Relaxed structures: LaSc0.25Y0.75O3/BiSc0.25In0.75O3 on BiSc0.25In0.75O3(001)

Each layer is strained to the substrate's lattice, and an alloy is one ordered cell. In a superlattice, the layers' middles were held while the interfaces relaxed.

Bulk LaSc0.25Y0.75O3, strained in its (001) plane, started from a⁻a⁻c⁺ tilts (LaSc0.25Y0.75O3), relaxed in r2SCAN:
{"group": "P-1", "cell": {"a": 5.768, "b": 5.768, "c": 8.682, "alpha": 90.25, "beta": 90.36, "gamma": 90.0}, "sites": [["La", "2i", 0.016, 0.4535, 0.2403], ["La", "2i", 0.4806, 0.9567, 0.2419], ["O", "2i", 0.1185, 0.9555, 0.7588], ["O", "2i", 0.1912, 0.7077, 0.0595], ["O", "2i", 0.196, 0.6969, 0.4223], ["O", "2i", 0.2883, 0.1946, 0.0608], ["O", "2i", 0.3029, 0.196, 0.4218], ["O", "2i", 0.3818, 0.4544, 0.7509], ["Sc", "1a", 0, 0, 0], ["Y", "1b", 0, 0, 0.5], ["Y", "1e", 0.5, 0.5, 0], ["Y", "1h", 0.5, 0.5, 0.5]]}

Bulk LaSc0.25Y0.75O3, strained in its (001) plane, started from a⁻a⁻c⁻ tilts (LaSc0.25Y0.75O3), relaxed in r2SCAN:
{"group": "P-1", "cell": {"a": 5.768, "b": 5.768, "c": 8.683, "alpha": 90.25, "beta": 90.36, "gamma": 90.0}, "sites": [["La", "2i", 0.0161, 0.4536, 0.2403], ["La", "2i", 0.4806, 0.9567, 0.2419], ["O", "2i", 0.1185, 0.9554, 0.7588], ["O", "2i", 0.1912, 0.7077, 0.0596], ["O", "2i", 0.196, 0.6969, 0.4223], ["O", "2i", 0.2883, 0.1946, 0.0608], ["O", "2i", 0.3029, 0.196, 0.4218], ["O", "2i", 0.3818, 0.4544, 0.7509], ["Sc", "1a", 0, 0, 0], ["Y", "1b", 0, 0, 0.5], ["Y", "1e", 0.5, 0.5, 0], ["Y", "1h", 0.5, 0.5, 0.5]]}

Bulk BiSc0.25In0.75O3, strained in its (001) plane, started from a⁻a⁻c⁻ tilts (BiSc0.25In0.75O3), relaxed in r2SCAN:
{"group": "P-1", "cell": {"a": 5.768, "b": 5.768, "c": 8.514, "alpha": 90.17, "beta": 90.27, "gamma": 90.0}, "sites": [["Bi", "2i", 0.0718, 0.4998, 0.7117], ["Bi", "2i", 0.4341, 0.9987, 0.7828], ["In", "1a", 0, 0, 0], ["In", "1b", 0, 0, 0.5], ["In", "1e", 0.5, 0.5, 0], ["O", "2i", 0.0469, 0.9107, 0.7514], ["O", "2i", 0.1891, 0.6808, 0.4809], ["O", "2i", 0.2232, 0.2756, 0.9258], ["O", "2i", 0.2808, 0.2284, 0.5655], ["O", "2i", 0.3203, 0.8225, 0.0151], ["O", "2i", 0.4632, 0.5872, 0.7436], ["Sc", "1h", 0.5, 0.5, 0.5]]}

A superlattice of the two layers (11 Bi, 8 In, 13 La, 72 O, 6 Sc and 10 Y atoms), relaxed in r2SCAN:
120
Lattice="5.768 0 0 0 5.768 0 0.1186 -0.1412 50.6159" pbc="T T T"
O 3.913 0.98 0.479
O 4.837 3.898 0.452
O 0.751 0.239 2.048
Bi 5.742 2.679 2.077
O 2.141 3.089 2.128
Bi 2.927 5.578 2.107
O 3.881 1.105 3.635
O 4.684 3.954 3.616
In 5.765 0.003 4.076
Sc 2.866 2.894 4.098
O 1.858 4.674 4.545
O 1.069 1.816 4.571
Bi 2.815 0.221 6.096
O 3.585 2.677 6.089
Bi 0.02 3.099 6.115
O 5.007 5.552 6.105
O 1.821 4.679 7.64
O 1.001 1.812 7.668
In 5.747 -0.007 8.145
In 2.863 2.877 8.145
O 4.726 3.943 8.622
O 3.905 1.076 8.65
O 0.719 0.211 10.188
Bi 5.705 2.665 10.188
O 2.143 3.085 10.214
Bi 2.913 5.543 10.211
O 4.656 3.944 11.743
O 3.87 1.092 11.767
In 5.737 -0.01 12.218
Sc 2.853 2.874 12.218
O 1.05 1.805 12.692
O 1.836 4.656 12.668
Bi 2.792 0.205 14.224
O 3.563 2.664 14.221
Bi 5.768 3.084 14.247
O 4.987 5.538 14.247
O 0.981 1.8 15.815
O 1.801 4.667 15.783
In 5.731 -0.019 16.301
In 2.846 2.866 16.293
O 3.895 1.069 16.819
O 4.719 3.923 16.768
Bi 5.686 2.646 18.333
O 0.696 0.209 18.357
O 2.126 3.047 18.354
Bi 2.889 5.54 18.383
O 4.635 3.914 19.913
O 3.845 1.045 19.958
In 5.724 -0.047 20.415
Sc 2.832 2.872 20.359
O 1.784 4.59 20.808
O 1.097 1.738 20.917
La 2.794 0.213 22.43
O 3.539 2.619 22.369
Bi 5.762 3.026 22.405
O 5.121 5.553 22.489
O 0.988 1.762 23.97
O 1.774 4.777 24.151
Sc 5.756 -0.037 24.556
Y 2.828 2.882 24.553
O 4.076 1.123 25.048
O 4.622 4.089 25.078
O 0.656 0.251 26.632
La 5.624 2.59 26.633
La 2.97 5.496 26.619
O 2.17 3.103 26.701
O 4.02 1.12 28.189
O 4.601 4.004 28.203
Y 5.749 -0.034 28.893
Y 2.864 2.847 28.892
O 1.125 1.7 29.583
O 1.725 4.59 29.581
La 2.763 0.196 31.145
O 3.562 2.569 31.078
O 5.079 5.458 31.146
La 0.091 3.099 31.16
O 1.11 1.623 32.735
O 1.67 4.583 32.724
Sc 5.778 -0.065 33.252
Y 2.894 2.819 33.252
O 4.119 1.055 33.779
O 4.679 4.014 33.768
O 0.707 0.182 35.346
La 5.699 2.542 35.338
O 2.226 3.072 35.414
La 3.019 5.444 35.352
O 4.054 1.049 36.914
O 4.671 3.939 36.918
Y 5.805 -0.084 37.593
Y 2.921 2.8 37.593
O 1.172 1.661 38.267
O 1.789 4.55 38.272
La 2.823 0.156 39.834
O 3.617 2.527 39.771
La 0.144 3.058 39.847
O 5.136 5.417 39.84
O 1.162 1.586 41.41
O 1.724 4.545 41.4
Sc 5.827 -0.104 41.918
Y 2.949 2.779 41.922
O 4.165 1.01 42.439
O 4.735 3.971 42.428
O 0.754 0.142 43.997
La 5.757 2.503 43.993
La 3.063 5.403 44.009
O 2.28 3.031 44.076
O 4.103 1.014 45.561
O 4.723 3.899 45.561
Y 5.854 -0.122 46.223
Y 2.982 2.766 46.246
O 1.231 1.618 46.902
O 1.837 4.513 46.887
O 3.677 2.49 48.44
O 5.154 5.369 48.435
La 2.854 0.138 48.456
La 0.211 3.03 48.478
O 1.242 1.553 50.027
O 1.797 4.465 49.98
In 5.859 -0.138 50.552
Y 3.013 2.761 50.592
